Relaxed point defects in Mg2Ga2Se5 (P-3m1)

Each is one defect in a periodic cell, named by the atoms that it adds and removes. Nearby atoms may have rearranged, and its site needn't be the most stable one. Unless it was free, the lattice is the bulk crystal's, which may come from another functional.

One interstitial H atom (Ga14HMg14Se35, charge +1), loosely relaxed in r2SCAN+rVV10:
64
Lattice="7.7613 6.7215 0 -1.9403 10.0822 0 0 0 15.9987" pbc="T T T"
Se -0.004 6.748 0.021
Se 3.831 6.698 0.032
Se 1.963 10.075 0.01
Se 5.819 10.1 0.01
Mg 0.012 2.24 1.621
Mg 1.916 5.59 1.65
Mg 5.822 5.593 1.611
Mg 0.02 8.98 1.618
Mg 1.954 12.327 1.597
Mg 5.811 12.354 1.634
Mg 3.861 8.967 1.659
Se -0.019 4.478 2.987
Se 3.879 4.479 2.971
Se 1.934 7.835 3.004
Se 5.823 7.839 2.966
Se 0.014 11.214 2.969
Se 3.882 11.214 2.985
Se 5.832 14.589 2.973
Ga 0.01 4.489 5.299
Ga 3.897 4.476 5.281
Ga 1.951 7.848 5.313
Ga 5.837 7.841 5.279
Ga 0.018 11.207 5.282
Ga 3.888 11.213 5.296
Ga 5.829 14.571 5.286
Se 0.007 2.242 6.356
Se 1.952 5.6 6.36
Se 5.824 5.61 6.358
Se -0.006 8.977 6.365
Se 3.895 8.973 6.356
Se 1.942 12.333 6.368
Se 5.822 12.338 6.363
Se 0.031 4.504 9.578
Se 3.905 4.469 9.62
Se 1.985 7.821 9.639
Se 5.836 7.817 9.578
Se 0.071 11.159 9.562
Se 3.913 11.184 9.64
Se 5.856 14.546 9.626
Ga 0.046 2.237 10.477
Ga 1.964 5.592 10.708
Ga 5.839 5.582 10.663
Ga 0.033 8.943 10.701
Ga 3.911 8.951 10.716
Ga 1.961 12.316 10.695
Ga 5.84 12.311 10.709
Se 0.068 2.159 12.857
H 7.07 7.565 12.85
Se 1.907 5.516 13.019
Se 5.901 5.686 12.991
Se 3.91 8.932 13.03
Se 0.032 8.97 13.012
Se 5.846 12.291 13.02
Se 1.981 12.358 13.005
Mg 3.906 4.507 14.425
Mg 1.938 7.803 14.395
Mg 0.099 11.191 14.449
Mg 3.879 11.197 14.404
Mg 5.851 14.544 14.408
Mg -0.033 4.53 14.539
Mg 5.688 7.858 14.639
Se 7.75 6.761 15.942
Se 1.921 3.354 15.969
Se 3.884 13.461 15.982

One interstitial H atom (Ga14HMg14Se35, charge -1), loosely relaxed in r2SCAN+rVV10:
64
Lattice="7.7613 6.7215 0 -1.9403 10.0822 0 0 0 15.9987" pbc="T T T"
Se 1.931 3.345 0.013
Se -0.007 6.7 0.003
Se 3.871 6.704 0.003
Se 1.922 10.069 0.007
Mg -0.015 2.191 1.639
Mg 1.934 5.584 1.639
Mg 5.847 5.595 1.614
Mg -0.044 8.946 1.633
Mg 3.815 8.957 1.629
Mg 5.822 12.237 1.623
Mg 1.936 12.325 1.64
Se 5.802 14.483 2.937
Se 0.01 4.435 2.997
Se 3.886 4.485 3.001
Se 1.9 7.822 3.002
Se 5.76 7.84 2.951
Se 0.008 11.189 3.005
Se 3.861 11.185 2.987
H 7.619 6.658 4.842
Ga 5.808 15.119 5.179
Ga 3.857 4.47 5.322
Ga -0.065 4.567 5.321
Ga 6.124 7.674 5.253
Ga 2.035 7.893 5.324
Ga 0.021 11.225 5.338
Ga 3.967 11.213 5.321
Se 3.992 8.961 6.307
Se 5.814 12.444 6.311
Se 0.057 2.329 6.421
Se 1.924 5.627 6.354
Se 0.115 9.011 6.426
Se 1.98 12.332 6.369
Se 5.68 5.579 6.503
Se -0.002 4.481 9.641
Se 5.823 7.833 9.646
Se -0.009 11.193 9.648
Se 3.875 11.193 9.644
Se 5.815 14.559 9.639
Se 3.868 4.469 9.654
Se 1.94 7.827 9.651
Ga -0.011 2.246 10.724
Ga 1.926 5.595 10.736
Ga 5.807 5.596 10.724
Ga -0.013 8.953 10.723
Ga 3.87 8.958 10.723
Ga 1.926 12.316 10.726
Ga 5.808 12.319 10.718
Se -0.008 2.231 13.03
Se 1.934 5.59 13.042
Se 5.814 5.588 13.031
Se -0.006 8.951 13.029
Se 3.87 8.951 13.031
Se 1.936 12.311 13.033
Se 5.812 12.31 13.027
Mg -0.009 4.466 14.435
Mg 3.875 4.466 14.439
Mg 1.93 7.83 14.438
Mg 5.811 7.826 14.425
Mg -0.006 11.195 14.425
Mg 3.873 11.19 14.436
Mg 5.818 14.546 14.429
Se -1.936 10.076 15.975
Se 5.809 10.058 15.995
Se 3.873 13.427 15.997

One interstitial H atom (Ga14HMg14Se35, atomic moments summing to 0.6 μB), loosely relaxed in r2SCAN+rVV10:
64
Lattice="7.7613 6.7215 0 -1.9403 10.0822 0 0 0 15.9987" pbc="T T T"
Se 3.835 6.707 0.037
Se -0.007 6.752 0.03
Se 1.95 10.081 0.02
Se 5.815 10.087 0.013
Mg 0.009 2.24 1.623
Mg 1.914 5.597 1.639
Mg 5.82 5.6 1.609
Mg 0.013 8.983 1.619
Mg 1.943 12.327 1.597
Mg 5.809 12.35 1.624
Mg 3.858 8.969 1.651
Se -0.02 4.481 2.997
Se 3.876 4.484 2.975
Se 1.931 7.843 3.01
Se 5.82 7.845 2.987
Se 0.007 11.217 2.996
Se 3.877 11.219 2.989
Se 5.824 14.585 2.981
Ga 0.013 4.497 5.313
Ga 3.89 4.499 5.286
Ga 5.832 7.848 5.304
Ga 1.944 7.866 5.321
Ga 0.021 11.215 5.312
Ga 3.893 11.222 5.303
Ga 5.824 14.581 5.296
Se 0.003 2.251 6.378
Se 1.948 5.618 6.375
Se 5.82 5.612 6.373
Se -0.011 8.977 6.384
Se 3.883 8.984 6.375
Se 5.82 12.344 6.376
Se 1.948 12.35 6.373
Se 0.28 11.074 9.528
Se 3.896 4.399 9.647
Se 0.057 4.58 9.558
Se 5.654 7.746 9.561
Se 1.937 7.781 9.655
Se 4.014 11.169 9.654
Se 5.816 14.573 9.659
Ga 0.07 2.15 10.306
Ga 1.964 5.55 10.708
Ga 5.777 5.575 10.675
Ga 0.03 8.919 10.686
Ga 3.866 8.915 10.7
Ga 2.043 12.24 10.696
Ga 5.901 12.309 10.709
Se 0.132 2.26 12.813
H 7.081 7.693 12.814
Se 1.909 5.525 13.034
Se 5.853 5.659 13.012
Se 3.909 8.944 13.032
Se 0.019 8.979 13.014
Se 1.985 12.345 13.017
Se 5.854 12.309 13.031
Mg 3.901 4.497 14.408
Mg 1.935 7.82 14.375
Mg 0.074 11.205 14.423
Mg 3.881 11.203 14.389
Mg 5.841 14.558 14.388
Mg -0.036 4.523 14.521
Mg 5.702 7.844 14.596
Se 1.921 3.357 15.991
Se 7.751 6.761 15.965
Se 3.884 13.46 15.997

Li in place of one Mg atom (Ga32LiMg31Se80, charge -1), relaxed in r2SCAN+rVV10:
144
Lattice="15.5225 0 0 7.7613 13.4429 0 0 0 15.9987" pbc="T T T"
Se 5.827 3.358 0.013
Se 9.695 3.357 0.013
Se 7.761 6.721 0.012
Se 11.641 6.727 0.014
Se 15.523 6.731 0.002
Se 19.404 6.729 0.013
Se 9.707 10.078 0.014
Se 13.585 10.083 0.007
Se 17.458 10.083 0.007
Se 21.337 10.078 0.014
Se 11.65 13.438 0.002
Se 15.522 13.439 0.007
Se 19.394 13.437 0.002
Mg 3.832 2.238 1.606
Mg 7.761 2.243 1.597
Mg 11.689 2.236 1.608
Li 15.522 2.247 1.564
Mg 5.817 5.599 1.597
Mg 9.706 5.598 1.597
Mg 13.608 5.56 1.607
Mg 17.437 5.564 1.609
Mg 7.761 8.967 1.597
Mg 11.639 8.96 1.597
Mg 15.521 8.953 1.598
Mg 19.406 8.961 1.597
Mg 13.574 12.327 1.599
Mg 17.469 12.326 1.598
Mg 9.68 12.366 1.608
Mg 21.364 12.366 1.607
Se 1.895 1.148 2.969
Se 5.815 1.13 2.977
Se 9.707 1.129 2.977
Se 13.628 1.147 2.968
Se 15.524 4.431 2.97
Se 3.89 4.486 2.989
Se 7.761 4.485 2.985
Se 11.634 4.485 2.989
Se 5.825 7.841 2.986
Se 9.698 7.84 2.986
Se 13.578 7.832 2.977
Se 17.468 7.835 2.977
Se 7.761 11.193 2.988
Se 11.631 11.203 2.975
Se 15.522 11.202 2.976
Se 19.413 11.204 2.976
Ga 1.934 1.121 5.251
Ga 5.818 1.123 5.285
Ga 9.701 1.123 5.285
Ga 13.585 1.121 5.251
Ga 3.878 4.479 5.295
Ga 7.761 4.482 5.293
Ga 11.643 4.477 5.295
Ga 15.521 4.474 5.252
Ga 5.822 7.839 5.294
Ga 9.698 7.838 5.293
Ga 13.577 7.836 5.285
Ga 17.466 7.835 5.286
Ga 7.76 11.203 5.295
Ga 11.635 11.199 5.284
Ga 15.52 11.2 5.286
Ga 19.407 11.199 5.284
Se 3.882 2.237 6.365
Se 7.76 2.242 6.372
Se 11.638 2.236 6.367
Se 15.521 2.239 6.373
Se 5.825 5.602 6.378
Se 9.697 5.602 6.379
Se 13.582 5.603 6.366
Se 17.461 5.603 6.367
Se 7.761 8.957 6.379
Se 11.639 8.96 6.371
Se 15.522 8.96 6.366
Se 19.404 8.96 6.372
Se 9.704 12.321 6.366
Se 13.58 12.321 6.366
Se 17.461 12.321 6.365
Se 21.339 12.321 6.365
Se 1.944 1.12 9.632
Se 5.82 1.119 9.641
Se 9.704 1.12 9.64
Se 13.581 1.119 9.631
Se 3.887 4.485 9.636
Se 11.637 4.484 9.637
Se 15.524 4.484 9.63
Se 13.584 7.841 9.64
Se 17.461 7.841 9.64
Se 7.762 11.196 9.637
Se 11.643 11.204 9.638
Se 15.523 11.202 9.637
Se 19.403 11.205 9.639
Se 7.762 4.483 9.654
Se 5.823 7.841 9.655
Se 9.701 7.841 9.655
Ga 3.877 2.243 10.725
Ga 7.762 2.237 10.724
Ga 11.648 2.242 10.726
Ga 15.524 2.242 10.719
Ga 5.818 5.6 10.738
Ga 9.707 5.6 10.738
Ga 13.585 5.598 10.724
Ga 17.462 5.598 10.724
Ga 7.762 8.968 10.738
Ga 11.648 8.966 10.724
Ga 15.523 8.965 10.723
Ga 19.4 8.966 10.724
Ga 9.701 12.327 10.724
Ga 13.584 12.322 10.722
Ga 17.462 12.323 10.722
Ga 21.347 12.328 10.724
Se 3.874 2.229 13.028
Se 7.76 2.237 13.032
Se 11.647 2.228 13.029
Se 15.521 2.239 13.021
Se 5.814 5.596 13.047
Se 9.708 5.595 13.047
Se 13.593 5.6 13.027
Se 17.45 5.599 13.027
Se 7.761 8.967 13.047
Se 11.644 8.962 13.032
Se 15.521 8.961 13.03
Se 19.4 8.962 13.032
Se 9.707 12.332 13.027
Se 13.581 12.321 13.03
Se 17.462 12.32 13.03
Se 21.336 12.33 13.027
Mg 5.814 1.123 14.422
Mg 9.707 1.122 14.422
Mg 3.861 4.47 14.432
Mg 7.761 4.475 14.432
Mg 11.661 4.469 14.432
Mg 5.816 7.844 14.432
Mg 9.706 7.843 14.432
Mg 13.582 7.833 14.422
Mg 17.462 7.833 14.422
Mg 7.761 11.223 14.431
Mg 11.635 11.206 14.422
Mg 15.522 11.202 14.42
Mg 19.408 11.205 14.423
Mg 1.918 1.133 14.457
Mg 13.604 1.13 14.456
Mg 15.521 4.455 14.455
Se 1.977 3.382 15.976
Se 13.545 3.381 15.976
Se 7.761 13.399 15.975

Li in place of one Mg atom (Ga32LiMg31Se80, atomic moments summing to 0.7 μB), relaxed in r2SCAN+rVV10:
144
Lattice="15.5225 0 0 7.7613 13.4429 0 0 0 15.9987" pbc="T T T"
Se 3.879 0.007 0.007
Se 7.758 0.009 0.012
Se 11.635 0.009 0.014
Se 5.817 3.362 0.014
Se 9.692 3.365 0.017
Se 7.753 6.727 0.014
Se 11.638 6.737 0.018
Se 15.517 6.734 0.007
Se 19.393 6.735 0.014
Se 9.702 10.09 0.017
Se 13.58 10.094 0.012
Se 17.459 10.094 0.012
Se 21.331 10.09 0.017
Li 15.504 2.248 1.544
Mg 3.813 2.239 1.603
Mg 7.743 2.246 1.601
Mg 11.667 2.252 1.611
Mg 5.797 5.601 1.593
Mg 9.685 5.607 1.6
Mg 13.584 5.574 1.613
Mg 17.415 5.563 1.604
Mg 7.746 8.966 1.599
Mg 11.623 8.965 1.606
Mg 15.506 8.958 1.607
Mg 19.39 8.962 1.603
Mg 13.565 12.325 1.609
Mg 17.454 12.328 1.611
Mg 9.669 12.361 1.616
Mg 21.356 12.361 1.612
Se 1.855 1.146 2.976
Se 5.787 1.127 2.984
Se 9.691 1.128 2.989
Se 13.6 1.143 2.989
Se 15.49 4.414 2.977
Se 3.857 4.478 2.989
Se 7.736 4.482 2.991
Se 11.612 4.485 2.997
Se 5.801 7.837 2.991
Se 9.678 7.841 2.994
Se 13.561 7.836 2.987
Se 17.443 7.827 2.985
Se 7.742 11.192 2.995
Se 11.616 11.208 2.986
Se 15.508 11.204 2.991
Se 19.395 11.207 2.989
Ga 1.922 1.125 5.271
Ga 5.801 1.13 5.297
Ga 9.693 1.131 5.302
Ga 13.57 1.128 5.288
Ga 3.861 4.483 5.302
Ga 7.744 4.49 5.302
Ga 11.628 4.486 5.309
Ga 15.504 4.482 5.271
Ga 5.806 7.846 5.302
Ga 9.683 7.848 5.304
Ga 13.564 7.838 5.298
Ga 17.448 7.84 5.297
Ga 7.746 11.209 5.307
Ga 11.62 11.209 5.298
Ga 15.511 11.206 5.303
Ga 19.394 11.21 5.301
Se 3.862 2.243 6.377
Se 7.746 2.246 6.375
Se 11.628 2.247 6.387
Se 15.509 2.246 6.383
Se 5.803 5.606 6.382
Se 9.683 5.607 6.384
Se 13.568 5.605 6.382
Se 17.444 5.604 6.376
Se 7.743 8.965 6.386
Se 11.628 8.967 6.376
Se 15.507 8.965 6.377
Se 19.386 8.967 6.378
Se 9.686 12.33 6.378
Se 13.568 12.329 6.374
Se 17.45 12.331 6.38
Se 21.329 12.329 6.384
Se 1.94 1.127 9.621
Se 5.827 1.126 9.63
Se 9.697 1.125 9.634
Se 13.581 1.126 9.624
Se 3.882 4.489 9.637
Se 7.76 4.491 9.643
Se 11.638 4.489 9.642
Se 15.522 4.488 9.62
Se 5.821 7.849 9.641
Se 9.699 7.849 9.645
Se 13.582 7.854 9.632
Se 17.463 7.855 9.63
Se 7.761 11.207 9.641
Se 11.647 11.206 9.632
Se 15.524 11.21 9.642
Se 19.398 11.207 9.632
Ga 3.881 2.242 10.709
Ga 7.762 2.248 10.717
Ga 11.644 2.242 10.715
Ga 15.522 2.249 10.703
Ga 5.818 5.609 10.726
Ga 9.702 5.608 10.73
Ga 13.588 5.61 10.712
Ga 17.457 5.611 10.708
Ga 7.76 8.97 10.729
Ga 11.644 8.969 10.719
Ga 15.524 8.967 10.718
Ga 19.402 8.97 10.717
Ga 9.708 12.334 10.711
Ga 13.583 12.331 10.716
Ga 17.466 12.331 10.719
Ga 21.339 12.333 10.713
Se 3.881 2.249 13.016
Se 11.655 2.249 13.024
Se 7.766 2.252 13.028
Se 15.529 2.254 13.012
Se 5.82 5.613 13.036
Se 9.707 5.612 13.041
Se 13.596 5.614 13.02
Se 17.456 5.614 13.015
Se 7.762 8.979 13.039
Se 11.647 8.977 13.03
Se 15.525 8.98 13.029
Se 19.401 8.98 13.028
Se 9.71 12.344 13.018
Se 13.59 12.336 13.028
Se 17.467 12.339 13.031
Se 21.344 12.347 13.021
Mg 1.929 1.143 14.427
Mg 5.818 1.139 14.41
Mg 9.711 1.142 14.414
Mg 13.609 1.147 14.435
Mg 3.865 4.486 14.413
Mg 7.76 4.492 14.422
Mg 11.662 4.488 14.424
Mg 15.526 4.473 14.431
Mg 13.582 7.846 14.417
Mg 17.464 7.845 14.413
Mg 5.815 7.856 14.422
Mg 9.704 7.857 14.427
Mg 7.765 11.235 14.42
Mg 11.638 11.217 14.417
Mg 15.524 11.215 14.42
Mg 19.414 11.219 14.415
Se 1.972 3.389 15.969
Se 13.542 3.39 15.978
Se 7.757 13.409 15.976

As in place of one Se atom (AsGa14Mg14Se34, charge -1), relaxed in r2SCAN+rVV10:
63
Lattice="7.7613 6.7215 0 -1.9403 10.0822 0 0 0 15.9987" pbc="T T T"
As 7.759 6.722 0
Se 1.971 10.075 0.003
Se 5.808 10.118 0.006
Se 3.855 13.416 0.005
Mg -0.003 2.18 1.522
Mg 5.873 5.628 1.519
Mg -0.054 8.99 1.522
Mg 1.94 5.601 1.588
Mg 3.89 8.955 1.591
Mg 1.929 12.314 1.591
Mg 5.818 12.332 1.589
Se -0.001 4.446 2.962
Se 3.909 4.495 2.963
Se 5.818 7.836 2.991
Se 1.911 7.856 2.963
Se -0.003 11.201 2.989
Se 3.878 11.198 2.992
Se 5.823 14.561 2.99
Ga 0.006 4.468 5.267
Ga 3.9 4.484 5.268
Ga 1.938 7.847 5.268
Ga 5.818 7.845 5.289
Ga 0.017 11.212 5.288
Ga 3.886 11.203 5.296
Ga 5.828 14.55 5.287
Se 1.939 5.603 6.338
Se -0.002 2.244 6.373
Se 5.822 5.605 6.372
Se -0.004 8.967 6.367
Se 3.862 8.968 6.372
Se 1.95 12.342 6.377
Se 5.828 12.309 6.374
Se -0.006 4.497 9.627
Se 3.868 4.463 9.62
Se 1.959 7.839 9.622
Se 5.821 7.838 9.63
Se -0.003 11.202 9.626
Se 5.822 14.563 9.628
Se 3.879 11.202 9.66
Ga -0.009 2.255 10.711
Ga 1.936 5.606 10.702
Ga 5.801 5.594 10.709
Ga 0.004 8.961 10.71
Ga 3.88 8.959 10.73
Ga 1.919 12.322 10.73
Ga 5.813 12.338 10.73
Se -0.006 2.243 13.009
Se 1.937 5.605 13.007
Se 5.819 5.601 13.007
Se 3.907 8.95 13.036
Se -0.002 8.967 13.007
Se 1.907 12.309 13.035
Se 5.817 12.36 13.036
Mg -0.004 4.472 14.408
Mg 3.885 4.488 14.407
Mg 1.929 7.85 14.409
Mg 3.876 11.205 14.41
Mg 5.87 7.811 14.475
Mg -0.056 11.175 14.479
Mg 5.819 14.626 14.474
Se 1.964 3.389 15.992
Se 0.01 6.688 15.993
Se 3.848 6.732 15.993

As in place of one Se atom (AsGa14Mg14Se34, charge +1), relaxed in r2SCAN+rVV10:
63
Lattice="7.7613 6.7215 0 -1.9403 10.0822 0 0 0 15.9987" pbc="T T T"
Se 1.925 3.406 0
Se -0.018 6.786 0.014
Se 1.948 10.126 0.034
Se 3.902 13.459 0.001
Se 5.749 10.076 0.074
Mg 0.013 2.244 1.626
Mg 1.926 5.601 1.637
Mg 5.823 5.614 1.582
Mg -0.012 9.027 1.632
Mg 1.946 12.375 1.624
Mg 3.83 8.966 1.681
Mg 5.773 12.368 1.687
Se -0.029 4.493 2.977
Se 3.885 4.519 2.981
Se 1.9 7.843 2.996
Se 5.81 7.849 2.96
Se 0.01 11.245 2.994
Se 3.851 11.217 3.016
Se 5.814 14.615 2.985
Ga -0.004 4.491 5.29
Ga 3.887 4.495 5.292
Ga 5.814 7.846 5.276
Ga 1.943 7.864 5.311
Ga 0.003 11.22 5.31
Ga 3.876 11.22 5.325
Ga 5.812 14.59 5.301
Se -0.02 2.249 6.355
Se 1.934 5.616 6.354
Se 5.811 5.629 6.374
Se -0.012 8.983 6.374
Se 3.881 8.972 6.373
Se 1.93 12.352 6.383
Se 5.816 12.352 6.36
Se -0.028 4.494 9.414
Se 3.958 4.444 9.59
Se 5.896 7.849 9.631
Se 3.936 11.149 9.613
Se 0.078 11.163 9.576
Se 5.85 14.55 9.628
Se 1.993 7.782 9.665
Ga 1.91 5.48 10.52
Ga 0.075 2.326 10.623
Ga 5.858 5.614 10.688
Ga 0.031 8.95 10.68
Ga 3.939 8.933 10.706
Ga 1.994 12.278 10.675
Ga 5.859 12.297 10.676
Se 1.739 4.897 12.834
As 0.473 2.673 12.937
Se 5.847 5.738 13.006
Se 3.878 8.843 13.026
Se 0.041 8.943 13.004
Se 2.144 12.323 12.988
Se 5.824 12.333 12.998
Mg 3.946 4.45 14.421
Mg 3.931 11.132 14.393
Mg 0.161 11.227 14.378
Mg 5.795 14.592 14.372
Mg 1.908 7.912 14.545
Mg 5.795 7.896 14.549
Mg -0.221 4.573 14.683
Se 0.014 0.077 15.932
Se 3.819 6.694 15.954

As in place of one Se atom (AsGa14Mg14Se34, atomic moments summing to 0.5 μB), relaxed in r2SCAN+rVV10:
63
Lattice="7.7613 6.7215 0 -1.9403 10.0822 0 0 0 15.9987" pbc="T T T"
Se -0.007 6.739 0.006
Se 1.949 10.081 0.001
Se 5.787 10.117 0.055
Mg 0.01 2.247 1.6
Mg 1.938 5.602 1.597
Mg 5.826 5.613 1.586
Mg -0.001 8.984 1.592
Mg 3.866 8.97 1.627
Mg 1.944 12.33 1.585
Mg 5.808 12.351 1.624
Se -0.005 4.49 2.982
Se 3.886 4.489 2.969
Se 1.93 7.843 2.982
Se 5.821 7.85 2.978
Se 0.008 11.216 2.978
Se 3.874 11.214 2.995
Se 5.822 14.588 2.982
Ga 0.009 4.489 5.291
Ga 3.893 4.489 5.278
Ga 5.834 7.85 5.287
Ga 1.947 7.852 5.292
Ga 0.012 11.216 5.288
Ga 3.885 11.216 5.303
Ga 5.824 14.572 5.293
Se 0.003 2.251 6.368
Se 1.946 5.612 6.359
Se 5.82 5.617 6.367
Se -0.004 8.978 6.364
Se 3.882 8.973 6.362
Se 1.938 12.344 6.373
Se 5.824 12.337 6.37
Se 0.025 4.484 9.597
Se 3.908 4.479 9.633
Se 1.973 7.833 9.632
Se 5.849 7.833 9.588
Se 0.054 11.187 9.589
Se 3.92 11.191 9.63
Se 5.845 14.564 9.633
Ga 0.021 2.239 10.717
Ga 1.943 5.595 10.689
Ga 5.836 5.622 10.69
Ga 3.924 8.948 10.691
Ga 0.025 8.977 10.689
Ga 1.959 12.312 10.688
Ga 5.855 12.318 10.697
As 0.099 2.186 13.04
Se 1.904 5.49 13.007
Se 5.882 5.712 13.008
Se 0.04 8.939 13.005
Se 3.864 8.939 13.008
Se 5.827 12.322 13.014
Se 2.02 12.368 13
Mg 3.926 4.52 14.394
Mg 1.938 7.778 14.387
Mg 0.103 11.19 14.388
Mg 3.889 11.19 14.397
Mg 5.831 14.581 14.392
Mg -0.07 4.479 14.488
Mg 5.796 7.936 14.479
Se -0.001 0.02 15.994
Se 1.942 3.378 15.997
Se 3.874 6.733 15.997
Se 3.883 13.461 15.988

As in place of one Se atom (AsGa14Mg14Se34, charge +3), relaxed in r2SCAN+rVV10:
63
Lattice="7.7613 6.7215 0 -1.9403 10.0822 0 0 0 15.9987" pbc="T T T"
Se 3.844 6.644 0.012
Se 2.052 9.981 0.003
Se -1.856 10.125 0.024
Se -0.021 6.718 0.076
Mg 0.068 2.222 1.715
Mg 1.974 5.545 1.744
Mg 5.859 5.549 1.699
Mg 3.905 8.915 1.724
Mg 2.007 12.283 1.663
Mg 5.805 12.317 1.718
Mg 0.062 8.951 1.753
Se 3.925 4.427 2.994
Se 0.003 4.458 3.002
Se 1.978 7.793 3.029
Se 5.868 7.806 2.977
Se 0.064 11.193 3.013
Se 3.905 11.161 3.005
Se 5.864 14.552 3.015
Ga 0.021 4.466 5.323
Ga 3.915 4.455 5.314
Ga 1.951 7.835 5.343
Ga 5.833 7.83 5.296
Ga 0.039 11.183 5.332
Ga 3.882 11.204 5.323
Ga 5.837 14.561 5.33
Se 0.011 2.218 6.352
Se 1.967 5.584 6.356
Se 5.831 5.598 6.366
Se 0.004 8.958 6.399
Se 3.893 8.962 6.364
Se 1.948 12.323 6.4
Se 5.824 12.318 6.365
Se 0.01 4.621 9.333
Se 5.718 7.78 9.356
Se 3.768 11.264 9.489
Se 3.835 4.524 9.623
Se 1.832 7.88 9.607
Se 5.781 14.67 9.565
Se -0.145 11.287 9.738
Ga 5.786 12.374 10.345
Ga -0.282 2.425 10.355
Ga 3.842 8.981 10.383
Ga 1.876 5.634 10.67
Ga 5.763 5.647 10.665
Ga -0.082 9.02 10.732
Ga 1.864 12.39 10.697
As 6.644 9.665 12.654
Se 5.988 12.022 12.721
Se 4.295 8.958 12.757
Se 1.914 5.479 13.005
Se 6.012 5.678 12.988
Se 0.094 8.942 13.049
Se 1.975 12.29 13.009
Mg 3.99 4.479 14.364
Mg 3.871 11.206 14.493
Mg 1.882 7.691 14.567
Mg 0.185 11.109 14.592
Mg 5.912 14.643 14.57
Mg 0.116 4.518 14.786
Mg 5.802 7.692 14.781
Se 3.962 13.44 15.944
Se 2.002 3.283 15.982
Se 5.816 10.068 15.973

As in place of one Se atom (AsGa14Mg14Se34, charge +2, atomic moments summing to 0.5 μB), relaxed in r2SCAN+rVV10:
63
Lattice="7.7613 6.7215 0 -1.9403 10.0822 0 0 0 15.9987" pbc="T T T"
Se -0.005 6.809 0.021
Se 5.778 10.044 0.019
Se 1.969 10.125 0.068
Mg 5.809 5.594 1.617
Mg -0.003 2.235 1.657
Mg 1.922 5.612 1.691
Mg -0.01 9.021 1.689
Mg 3.855 8.956 1.713
Mg 1.966 12.374 1.669
Mg 5.775 12.361 1.691
Se -0.033 4.489 2.973
Se 3.88 4.513 2.999
Se 5.815 7.832 2.974
Se 1.912 7.852 3.016
Se 3.868 11.209 3.014
Se 0.012 11.251 2.997
Se 5.811 14.603 2.988
Ga -0.001 4.496 5.29
Ga 3.894 4.496 5.315
Ga 5.816 7.848 5.292
Ga 1.946 7.867 5.33
Ga 0.007 11.221 5.315
Ga 3.885 11.22 5.326
Ga 5.815 14.587 5.306
Se -0.014 2.255 6.35
Se 1.935 5.616 6.357
Se 5.82 5.628 6.378
Se -0.014 8.986 6.372
Se 3.885 8.979 6.379
Se 1.938 12.346 6.38
Se 5.82 12.351 6.359
Se -0.036 4.543 9.345
Se 0.098 11.154 9.518
Se 3.968 4.457 9.556
Se 1.992 7.826 9.633
Se 5.894 7.859 9.635
Se 3.929 11.17 9.616
Se 5.855 14.561 9.624
Ga 0.117 2.354 10.443
Ga 1.921 5.519 10.418
Ga 1.981 12.3 10.639
Ga 5.863 5.615 10.684
Ga 0.027 8.96 10.681
Ga 3.932 8.953 10.704
Ga 5.856 12.313 10.66
As 0.665 2.795 12.767
Se 1.728 5.008 12.771
Se 5.83 5.659 13.004
Se 3.883 8.827 13.023
Se -0.005 8.983 13.009
Se 5.843 12.21 12.99
Se 1.975 12.302 12.98
Mg 3.875 11.126 14.402
Mg 5.796 14.529 14.375
Mg 3.935 4.449 14.453
Mg 5.725 7.787 14.594
Mg 1.901 7.967 14.563
Mg 0.091 11.17 14.577
Mg -0.144 4.595 14.774
Se -0.007 0.051 15.944
Se 1.933 3.396 15.992
Se 3.782 6.673 15.974
Se 3.9 13.434 15.985

One Se vacancy (Ga14Mg14Se34, charge +2), relaxed in r2SCAN+rVV10:
62
Lattice="7.7613 6.7215 0 -1.9403 10.0823 0 0 0 16.0008" pbc="T T T"
Se 1.918 3.302 0.005
Se 3.938 6.726 0.008
Se -0.045 6.781 0.007
Mg 1.94 5.608 1.579
Mg 3.929 8.985 1.598
Mg 1.942 12.276 1.593
Mg 5.78 12.348 1.598
Mg 0.022 2.5 1.797
Mg 5.583 5.486 1.8
Mg 0.21 8.814 1.799
Se 5.892 7.827 2.911
Se -0.043 11.147 2.905
Se 5.796 14.621 2.916
Se 3.883 11.205 2.97
Se 3.725 4.362 3.056
Se -0.023 4.67 3.056
Se 2.119 7.779 3.054
Ga -0.003 11.187 5.245
Ga 5.842 7.844 5.25
Ga 3.886 11.199 5.292
Ga 5.822 14.572 5.255
Ga 0.009 4.503 5.372
Ga 3.864 4.469 5.371
Ga 1.964 7.833 5.37
Se 0.007 2.23 6.336
Se 5.826 5.615 6.333
Se -0.015 8.969 6.339
Se 3.921 8.967 6.365
Se 1.918 12.284 6.359
Se 5.797 12.357 6.364
Se 1.94 5.61 6.452
Se 3.882 11.197 9.546
Se 0.025 4.447 9.632
Se 3.906 4.52 9.639
Se 1.901 7.839 9.634
Se 5.837 7.838 9.658
Se -0.005 11.189 9.659
Se 5.817 14.575 9.659
Ga 3.858 8.974 10.627
Ga 1.955 12.335 10.625
Ga 5.814 12.303 10.625
Ga 0.001 2.232 10.742
Ga 1.936 5.605 10.703
Ga -0.021 8.964 10.747
Ga 5.828 5.619 10.751
Se 3.704 9.026 12.943
Se 5.846 12.135 12.941
Se 2.098 12.444 12.94
Se 1.939 5.601 13.024
Se 0.027 2.183 13.081
Se 5.865 5.658 13.09
Se -0.069 8.976 13.086
Mg 5.613 7.989 14.198
Mg 0.241 11.317 14.195
Mg 5.799 14.306 14.2
Mg 0.042 4.457 14.398
Mg 3.878 4.528 14.405
Mg 1.895 7.819 14.4
Mg 3.883 11.198 14.418
Se 5.87 10.025 15.99
Se 1.887 10.081 15.989
Se 3.908 13.504 15.991
